Relaxed crystal structures

Sc7SiS5 (Cmcm), relaxed in r2SCAN:
{"group": "Cmcm", "cell": {"a": 3.694, "b": 12.069, "c": 21.541}, "sites": [["Sc", "4c", 0, 0.4659, 0.25], ["Sc", "8f", 0, 0.0952, 0.6174], ["Sc", "8f", 0, 0.1854, 0.1787], ["Sc", "8f", 0, 0.3616, 0.5372], ["Si", "4c", 0, 0.8052, 0.25], ["S", "4a", 0, 0, 0], ["S", "8f", 0, 0.2752, 0.0725], ["S", "8f", 0, 0.4521, 0.6432]]}

Sc4Zr2SiS5 (C2/m), relaxed in r2SCAN:
{"group": "C2/m", "cell": {"a": 6.474, "b": 11.24, "c": 6.407, "beta": 109.81}, "sites": [["Zr", "4i", 0.2845, 0, 0.2658], ["Sc", "8j", 0.2427, 0.3365, 0.2496], ["Si", "2b", 0, 0.5, 0], ["S", "2c", 0, 0, 0.5], ["S", "4g", 0, 0.1632, 0], ["S", "4h", 0, 0.6775, 0.5]]}

Y2Sc4SiS5 (C2/m), relaxed in r2SCAN:
{"group": "C2/m", "cell": {"a": 6.606, "b": 11.407, "c": 6.612, "beta": 110.06}, "sites": [["Y", "4i", 0.2502, 0, 0.2495], ["Sc", "8j", 0.2456, 0.3394, 0.2445], ["Si", "2b", 0, 0.5, 0], ["S", "2c", 0, 0, 0.5], ["S", "4g", 0, 0.1749, 0], ["S", "4h", 0, 0.677, 0.5]]}

Y2Sc4SiS5 (C2/m), relaxed in PBEsol:
{"group": "C2/m", "cell": {"a": 6.524, "b": 11.266, "c": 6.522, "beta": 110.13}, "sites": [["Y", "4i", 0.2483, 0, 0.2507], ["Sc", "8j", 0.2483, 0.338, 0.2476], ["Si", "2b", 0, 0.5, 0], ["S", "2c", 0, 0, 0.5], ["S", "4g", 0, 0.1756, 0], ["S", "4h", 0, 0.6764, 0.5]]}

Ca2Sc4SiS5 (P2/m), relaxed in r2SCAN:
{"group": "P2/m", "cell": {"a": 6.607, "b": 3.805, "c": 9.447, "beta": 90.05}, "sites": [["Si", "1a", 0, 0, 0], ["S", "1e", 0.5, 0.5, 0], ["Sc", "2m", 0.3293, 0, 0.1546], ["Sc", "2n", 0.8355, 0.5, 0.1563], ["S", "2m", 0.6642, 0, 0.3187], ["S", "2n", 0.1689, 0.5, 0.3199], ["Ca", "1c", 0, 0, 0.5], ["Ca", "1h", 0.5, 0.5, 0.5]]}

Y2Sc4SiS5 (Cmmm), relaxed in r2SCAN:
{"group": "Cmmm", "cell": {"a": 5.411, "b": 16.066, "c": 5.403}, "sites": [["Si", "2a", 0, 0, 0], ["S", "2c", 0.5, 0, 0.5], ["Y", "2b", 0.5, 0, 0], ["Y", "2d", 0, 0, 0.5], ["Sc", "4i", 0, 0.164, 0], ["Sc", "4j", 0, 0.3348, 0.5], ["S", "4i", 0, 0.3277, 0], ["S", "4j", 0, 0.173, 0.5]]}

Ca2Sc4SiSe5 (P2/m), relaxed in r2SCAN:
{"group": "P2/m", "cell": {"a": 6.858, "b": 3.944, "c": 9.81, "beta": 90.1}, "sites": [["Si", "1a", 0, 0, 0], ["Se", "1e", 0.5, 0.5, 0], ["Sc", "2m", 0.3197, 0, 0.1506], ["Sc", "2n", 0.8436, 0.5, 0.1492], ["Se", "2m", 0.6647, 0, 0.3156], ["Se", "2n", 0.168, 0.5, 0.3194], ["Ca", "1c", 0, 0, 0.5], ["Ca", "1h", 0.5, 0.5, 0.5]]}

Lu2Sc4SiS5 (C2/m), relaxed in r2SCAN:
{"group": "C2/m", "cell": {"a": 6.527, "b": 11.294, "c": 6.533, "beta": 109.78}, "sites": [["Lu", "4i", 0.251, 0, 0.2482], ["Sc", "8j", 0.246, 0.3386, 0.2452], ["Si", "2b", 0, 0.5, 0], ["S", "2c", 0, 0, 0.5], ["S", "4g", 0, 0.1704, 0], ["S", "4h", 0, 0.6721, 0.5]]}

Lu4Sc9Si2S11 (P-1), relaxed in r2SCAN:
{"group": "P-1", "cell": {"a": 6.515, "b": 6.509, "c": 11.886, "alpha": 100.47, "beta": 90.25, "gamma": 99.75}, "sites": [["Sc", "1a", 0, 0, 0], ["Sc", "2i", 0.4627, 0.7674, 0.0804], ["Lu", "2i", 0.9217, 0.5378, 0.1534], ["Sc", "2i", 0.3907, 0.3137, 0.23], ["Sc", "2i", 0.8421, 0.0669, 0.3071], ["Lu", "2i", 0.3089, 0.8455, 0.3835], ["Sc", "2i", 0.7655, 0.6194, 0.4569], ["S", "2i", 0.2332, 0.3803, 0.0393], ["S", "2i", 0.6913, 0.1487, 0.1129], ["S", "2i", 0.1551, 0.93, 0.19], ["Si", "2i", 0.6151, 0.6914, 0.2683], ["S", "2i", 0.076, 0.4531, 0.3485], ["S", "2i", 0.5402, 0.2355, 0.4214], ["S", "1b", 0, 0, 0.5]]}

Lu2Sc4SiS5 (Cm), relaxed in r2SCAN:
{"group": "Cm", "cell": {"a": 6.518, "b": 11.291, "c": 6.523, "beta": 109.36}, "sites": [["Lu", "4b", 0.25, 0.3352, 0.25], ["Sc", "4b", 0.7575, 0.335, 0.756], ["Sc", "2a", 0.2587, 0, 0.245], ["Sc", "2a", 0.7468, 0, 0.7589], ["Si", "2a", 0.4967, 0, 0.9961], ["S", "2a", 0.0088, 0, 0.5075], ["S", "4b", 0.0035, 0.1647, 0.998], ["S", "4b", 0.0031, 0.6663, 0.5071]]}

Lu2Sc4SiS5 (Cmcm), relaxed in r2SCAN:
{"group": "Cmcm", "cell": {"a": 11.14, "b": 6.443, "c": 12.722}, "sites": [["Si", "4a", 0, 0, 0], ["S", "8e", 0.3292, 0, 0], ["Lu", "8f", 0, 0.336, 0.1182], ["Sc", "16h", 0.3354, 0.3355, 0.1176], ["S", "4c", 0, 0.6734, 0.25], ["S", "8g", 0.3294, 0.6677, 0.25]]}
